Relaxed structures: Cmcm MgTi2O5(110) on C2/c BiVO4(010)

1 cell of MgTi2O5(110) on 2 of BiVO4(010), with [1-10] along [101]; the film is strained by +2.5% and −1.6% in the plane and +0.1% along its normal. The learned potential PET-MAD placed the film on the substrate, for up to three pairs of terminations. DFT then relaxed up to 6 Å on each side of the interface, with the rest of the substrate held and the rest of the film rigid, and the same atoms of each slab alone.

The interface (16 Bi, 12 Mg, 124 O, 24 Ti and 16 V atoms), relaxed in r2SCAN+rVV10:
192
Lattice="0.0016 5.1177 0 -10.2208 0 0 0 0 56" pbc="T T F"
O -7.815 1.825 6.534
O -2.704 1.825 6.534
O -10.098 3.327 6.563
O -4.987 3.327 6.563
V -8.946 2.559 7.489
V -3.836 2.559 7.489
Bi -6.378 5.098 7.52
Bi -1.267 5.098 7.52
O -9.769 1.229 8.375
O -4.659 1.229 8.375
O -8.11 3.873 8.386
O -3 3.873 8.386
O -7.146 1.259 9.332
O -2.036 1.259 9.332
O -5.629 3.86 9.332
O -0.518 3.86 9.332
Bi -8.941 0.001 10.235
Bi -3.83 0.001 10.235
V -6.391 2.558 10.231
V -1.28 2.558 10.231
O -5.153 1.871 11.171
O -0.042 1.871 11.171
O -7.624 3.245 11.176
O -2.513 3.245 11.176
O -7.665 0.724 12.263
O -2.555 0.724 12.263
O -5.109 4.394 12.263
O 0.001 4.394 12.263
V -6.388 0 13.179
V -1.278 0 13.179
Bi -8.942 2.559 13.184
Bi -3.832 2.559 13.184
O -5.675 1.271 14.101
O -0.565 1.271 14.101
O -7.099 3.847 14.101
O -1.989 3.847 14.101
O -8.23 1.271 15.169
O -3.12 1.271 15.169
O -9.655 3.847 15.169
O -4.544 3.847 15.169
V -8.943 0 16.091
V -3.833 0 16.091
Bi -6.387 2.559 16.086
Bi -1.277 2.559 16.086
O -5.11 0.724 17.007
O 0.001 0.724 17.007
O -7.665 4.394 17.007
O -2.554 4.394 17.007
O -7.665 1.835 18.045
O -2.555 1.835 18.045
O -5.109 3.282 18.045
O 0.001 3.282 18.045
Bi -6.388 0 18.966
Bi -1.278 0 18.966
V -8.942 2.559 18.961
V -3.832 2.559 18.961
O -9.655 1.288 19.883
O -4.545 1.288 19.883
O -8.229 3.83 19.883
O -3.119 3.83 19.883
O -7.1 1.288 20.951
O -1.99 1.288 20.951
O -5.674 3.829 20.951
O -0.564 3.829 20.951
Bi -8.943 0 21.868
Bi -3.833 0 21.868
V -6.387 2.559 21.873
V -1.277 2.559 21.873
O -5.11 1.835 22.789
O 0 1.835 22.789
O -7.664 3.282 22.789
O -2.554 3.282 22.789
O -7.632 0.718 23.836
O -2.489 0.721 23.825
O -5.095 4.408 23.811
O -10.212 4.364 23.868
Bi -3.845 2.601 24.706
V -1.259 0.016 24.785
Bi -8.966 2.6 24.763
V -6.383 5.108 24.758
O -7.154 3.879 25.64
O -5.725 1.276 25.732
O -0.515 1.266 25.704
O -2.052 3.925 25.722
O -4.672 3.884 26.47
O -9.602 3.899 26.649
O -3.008 1.377 26.718
O -8.312 1.404 27.05
V -3.855 5.066 27.373
V -9.175 0.005 27.703
Bi -6.468 2.405 27.736
Bi -1.494 2.464 27.816
O -5.009 0.723 28.385
O -2.894 4.204 28.426
O -0.477 0.393 28.499
O -8.051 4.475 28.79
O -2.393 1.733 29.794
O -6.697 1.871 29.907
Mg -4.353 0.672 30.319
Ti -1.08 0.321 30.503
O -9.447 0.936 30.584
Ti -7.713 0.245 30.683
O -5.842 4.513 30.699
O -0.711 3.681 30.854
O -2.937 4.639 31.067
Ti -2.536 2.95 31.441
Ti -6.293 2.944 31.461
O -8.068 3.773 31.499
O -4.374 2.196 31.641
Mg -9.557 2.531 31.761
O -1.202 1.381 32.083
O -7.405 1.295 32.206
O -6.18 3.143 33.409
O -2.448 3.118 33.371
O -9.473 2.239 33.749
Mg -4.352 2.066 33.761
Ti -1.103 1.514 34.028
Ti -7.566 1.504 34.065
O -2.94 0.744 34.333
O -5.74 0.76 34.387
O -0.654 4.999 34.617
O -8.024 5.014 34.681
Ti -6.18 4.241 34.967
Ti -2.501 4.244 34.96
Mg -9.433 3.709 35.179
O -4.332 3.494 35.255
O -1.152 2.63 35.587
O -7.539 2.654 35.577
O -6.248 4.428 36.895
O -2.414 4.446 36.885
O -9.455 3.576 37.219
Mg -4.351 3.365 37.294
Ti -7.604 2.835 37.501
Ti -1.106 2.825 37.503
O -5.761 2.039 37.781
O -2.925 2.069 37.82
O -0.641 1.206 38.141
O -8.027 1.24 38.179
Ti -6.184 0.443 38.458
Ti -2.463 0.445 38.457
O -4.332 4.813 38.74
Mg -9.433 5.027 38.665
O -1.151 3.948 39.072
O -7.539 3.972 39.062
O -6.25 0.628 40.38
O -2.416 0.647 40.37
O -9.455 4.894 40.704
Mg -4.351 4.683 40.78
Ti -1.105 4.144 40.988
Ti -7.604 4.153 40.986
O -5.761 3.357 41.266
O -2.925 3.388 41.305
O -0.64 2.524 41.626
O -8.027 2.558 41.664
Ti -6.184 1.761 41.943
Ti -2.462 1.764 41.942
Mg -9.434 1.228 42.15
O -4.333 1.013 42.226
O -7.54 0.172 42.547
O -1.153 0.149 42.557
O -6.249 1.946 43.865
O -2.415 1.965 43.856
O -9.456 1.095 44.189
Mg -4.352 0.884 44.265
Ti -1.107 0.344 44.474
Ti -7.605 0.354 44.471
O -5.766 4.676 44.717
O -2.926 4.684 44.725
O -8.04 3.85 45.109
O -0.651 3.853 45.115
Ti -6.216 3.069 45.363
Ti -2.48 3.064 45.369
O -4.337 2.317 45.691
Mg -9.457 2.519 45.663
O -7.518 1.482 46.05
O -1.181 1.484 46.052
O -6.187 3.34 47.28
O -2.498 3.343 47.286
Mg -4.344 2.154 47.739
O -9.456 2.433 47.691
Ti -7.575 1.717 48.066
Ti -1.117 1.72 48.068
O -5.783 0.91 48.281
O -2.907 0.914 48.291
O -0.651 0.149 48.783
O -8.039 0.152 48.792
Ti -6.176 4.298 48.8
Ti -2.507 4.3 48.804
Mg -9.451 3.898 49.047
O -4.346 3.787 49.214
O -7.456 2.965 49.461
O -1.232 2.964 49.468

The strained slab of Cmcm MgTi2O5(110) alone (12 Mg, 60 O and 24 Ti atoms), relaxed in r2SCAN+rVV10:
96
Lattice="0.0016 5.1177 0 -10.2208 0 0 0 0 33.6" pbc="T T F"
O -6.335 1.639 7.053
O -2.322 1.637 7.052
O -9.437 0.818 7.312
Mg -4.329 0.701 7.468
Ti -7.609 0.298 7.719
Ti -1.048 0.297 7.716
O -5.748 4.45 7.711
O -2.907 4.45 7.716
O -0.656 3.685 8.244
O -7.998 3.689 8.251
Ti -6.207 2.884 8.442
Ti -2.446 2.883 8.443
O -4.329 2.167 8.822
Mg -9.438 2.441 8.789
O -7.599 1.26 9.236
O -1.056 1.256 9.233
O -6.254 3.121 10.462
O -2.397 3.114 10.459
Mg -4.325 2.073 10.849
O -9.442 2.274 10.834
Ti -7.57 1.532 11.16
Ti -1.079 1.524 11.16
O -5.742 0.743 11.388
O -2.912 0.735 11.378
O -8.015 5.044 11.796
O -0.634 5.029 11.787
Ti -6.173 4.236 12.023
Ti -2.476 4.233 12.019
O -4.325 3.506 12.338
Mg -9.426 3.72 12.263
O -1.145 2.641 12.67
O -7.532 2.665 12.66
O -6.241 4.439 13.978
O -2.407 4.457 13.968
O -9.448 3.587 14.302
Mg -4.344 3.376 14.378
Ti -7.597 2.846 14.584
Ti -1.099 2.837 14.586
O -5.754 2.05 14.864
O -2.918 2.081 14.903
O -0.633 1.217 15.224
O -8.02 1.251 15.262
Ti -6.177 0.454 15.541
Ti -2.456 0.457 15.54
Mg -9.425 5.039 15.748
O -4.324 4.824 15.824
O -7.532 3.983 16.145
O -1.144 3.959 16.155
O -6.242 0.639 17.463
O -2.408 0.658 17.454
O -9.447 4.906 17.788
Mg -4.344 4.694 17.863
Ti -7.596 4.165 18.069
Ti -1.098 4.155 18.072
O -5.753 3.369 18.349
O -2.917 3.399 18.388
O -0.633 2.535 18.709
O -8.019 2.57 18.747
Ti -6.176 1.772 19.026
Ti -2.455 1.775 19.025
Mg -9.427 1.239 19.233
O -4.326 1.025 19.309
O -7.533 0.184 19.631
O -1.145 0.16 19.641
O -6.242 1.958 20.949
O -2.408 1.976 20.939
Mg -4.345 0.895 21.348
O -9.448 1.106 21.273
Ti -7.598 0.365 21.555
Ti -1.099 0.355 21.557
O -5.758 4.687 21.8
O -2.919 4.696 21.808
O -8.032 3.862 22.192
O -0.644 3.864 22.199
Ti -6.208 3.08 22.446
Ti -2.473 3.076 22.452
Mg -9.45 2.531 22.746
O -4.33 2.328 22.774
O -7.511 1.494 23.134
O -1.173 1.495 23.135
O -6.18 3.351 24.363
O -2.491 3.354 24.369
Mg -4.337 2.165 24.823
O -9.449 2.444 24.774
Ti -7.567 1.729 25.15
Ti -1.109 1.732 25.152
O -5.776 0.922 25.364
O -2.9 0.925 25.375
O -8.031 0.163 25.875
O -0.644 0.161 25.867
Ti -6.169 4.309 25.884
Ti -2.5 4.311 25.888
Mg -9.444 3.91 26.131
O -4.338 3.798 26.297
O -7.449 2.976 26.545
O -1.225 2.976 26.551

The interface (16 Bi, 12 Mg, 124 O, 24 Ti and 16 V atoms), relaxed in r2SCAN+rVV10:
192
Lattice="0.0016 5.1177 0 -10.2208 0 0 0 0 57.6" pbc="T T F"
O -8.204 1.145 7.274
O -3.094 1.145 7.274
O -9.704 3.979 7.279
O -4.593 3.979 7.279
V -8.945 0.001 8.216
V -3.835 0.001 8.216
Bi -6.38 2.563 8.25
Bi -1.269 2.563 8.25
O -5.145 0.831 9.122
O -0.035 0.831 9.122
O -7.614 4.291 9.103
O -2.504 4.291 9.103
O -7.636 1.801 10.062
O -2.525 1.801 10.062
O -5.131 3.321 10.055
O -0.02 3.321 10.055
V -8.942 2.558 10.957
V -3.831 2.558 10.957
Bi -6.384 5.117 10.959
Bi -1.274 5.117 10.959
O -9.627 1.327 11.903
O -4.517 1.327 11.903
O -8.261 3.794 11.897
O -3.151 3.794 11.897
O -7.1 1.288 13.005
O -1.99 1.288 13.005
O -5.674 3.829 13.005
O -0.564 3.829 13.005
Bi -8.943 0 13.922
Bi -3.833 0 13.922
V -6.387 2.559 13.927
V -1.277 2.559 13.927
O -5.11 1.835 14.843
O 0 1.835 14.843
O -7.664 3.282 14.843
O -2.554 3.282 14.843
O -7.665 0.724 15.882
O -2.555 0.724 15.882
O -5.109 4.394 15.882
O 0.001 4.394 15.882
V -6.388 0 16.798
V -1.278 0 16.798
Bi -8.942 2.559 16.803
Bi -3.832 2.559 16.803
O -5.675 1.271 17.719
O -0.565 1.271 17.719
O -7.099 3.847 17.719
O -1.989 3.847 17.719
O -8.23 1.271 18.787
O -3.12 1.271 18.787
O -9.655 3.847 18.787
O -4.544 3.847 18.787
V -8.943 0 19.709
V -3.833 0 19.709
Bi -6.387 2.559 19.704
Bi -1.277 2.559 19.704
O -5.11 0.724 20.625
O 0.001 0.724 20.625
O -7.665 4.394 20.625
O -2.554 4.394 20.625
O -7.665 1.835 21.664
O -2.555 1.835 21.664
O -5.109 3.282 21.664
O 0.001 3.282 21.664
Bi -6.388 0 22.585
Bi -1.278 0 22.585
V -8.942 2.559 22.58
V -3.832 2.559 22.58
O -9.655 1.288 23.502
O -4.545 1.288 23.502
O -8.229 3.83 23.502
O -3.119 3.83 23.502
O -7.142 1.327 24.571
O -1.921 1.319 24.626
O -0.612 3.788 24.55
O -5.599 3.866 24.599
Bi -9.02 0.033 25.483
V -6.377 2.566 25.48
Bi -3.829 5.045 25.468
V -1.26 2.575 25.568
O -10.146 1.8 26.383
O -5.197 1.792 26.423
O -2.673 3.251 26.391
O -7.541 3.348 26.476
O -0.255 4.208 27.212
O -7.853 0.721 27.408
O -4.916 4.443 27.462
O -2.286 0.988 27.791
V -6.429 5.027 28.162
Bi -8.765 2.451 28.431
Bi -3.812 2.604 28.42
V -1.148 4.989 28.425
O -6.972 3.777 29.109
O -6.003 1.137 29.201
O -2.088 3.85 29.265
O -10.055 0.56 29.381
O -8.439 2.128 30.72
O -4.173 2.202 30.766
Mg -6.443 1.11 31.142
O -1.416 1.292 31.278
Ti -9.748 0.672 31.37
O -4.963 4.912 31.503
Ti -3.138 0.691 31.615
O -7.878 4.949 31.648
O -10.122 4.101 31.927
Ti -8.304 3.325 32.251
Ti -4.54 3.337 32.262
O -2.757 4.14 32.264
O -6.422 2.582 32.52
Mg -1.297 2.868 32.588
O -9.659 1.736 32.944
O -3.345 1.694 33.081
O -8.348 3.534 34.215
O -4.596 3.557 34.243
Mg -6.448 2.484 34.602
O -1.344 2.652 34.607
Ti -9.695 1.936 34.876
Ti -3.219 1.914 34.964
O -7.865 1.157 35.173
O -5.055 1.168 35.215
O -10.143 0.318 35.502
O -2.769 0.304 35.559
Ti -4.632 4.647 35.802
Ti -8.307 4.655 35.805
Mg -1.34 4.127 36.033
O -6.459 3.913 36.109
O -3.279 3.048 36.441
O -9.666 3.072 36.431
O -8.375 4.846 37.749
O -4.541 4.864 37.739
Mg -6.479 3.783 38.148
O -1.361 3.994 38.073
Ti -3.233 3.243 38.357
Ti -9.731 3.253 38.355
O -7.888 2.457 38.635
O -5.052 2.488 38.674
O -2.768 1.624 38.995
O -10.154 1.658 39.033
Ti -8.311 0.861 39.312
Ti -4.59 0.864 39.311
Mg -1.341 0.328 39.519
O -6.461 0.113 39.594
O -9.666 4.39 39.916
O -3.279 4.366 39.926
O -8.377 1.046 41.234
O -4.543 1.065 41.224
O -1.363 0.195 41.558
Mg -6.478 5.101 41.634
Ti -9.731 4.572 41.84
Ti -3.233 4.562 41.842
O -7.888 3.776 42.12
O -5.052 3.806 42.159
O -2.767 2.942 42.48
O -10.154 2.976 42.518
Ti -8.311 2.179 42.797
Ti -4.59 2.182 42.796
Mg -1.34 1.646 43.004
O -6.46 1.432 43.08
O -9.667 0.591 43.401
O -3.28 0.567 43.411
O -8.376 2.365 44.719
O -4.542 2.383 44.71
O -1.362 1.513 45.044
Mg -6.479 1.302 45.119
Ti -9.732 0.772 45.325
Ti -3.234 0.762 45.327
O -7.893 5.094 45.571
O -5.053 5.103 45.579
O -10.167 4.269 45.963
O -2.778 4.271 45.969
Ti -8.343 3.487 46.217
Ti -4.607 3.483 46.223
O -6.464 2.735 46.545
Mg -1.363 2.938 46.517
O -9.646 1.9 46.904
O -3.308 1.902 46.906
O -8.314 3.758 48.134
O -4.625 3.761 48.14
O -1.363 2.851 48.545
Mg -6.471 2.572 48.593
Ti -9.702 2.136 48.92
Ti -3.244 2.139 48.922
O -7.91 1.329 49.135
O -5.034 1.332 49.145
O -10.166 0.57 49.646
O -2.778 0.568 49.637
Ti -8.303 4.716 49.654
Ti -4.634 4.718 49.659
Mg -1.358 4.317 49.901
O -6.473 4.205 50.068
O -9.583 3.383 50.315
O -3.359 3.383 50.322
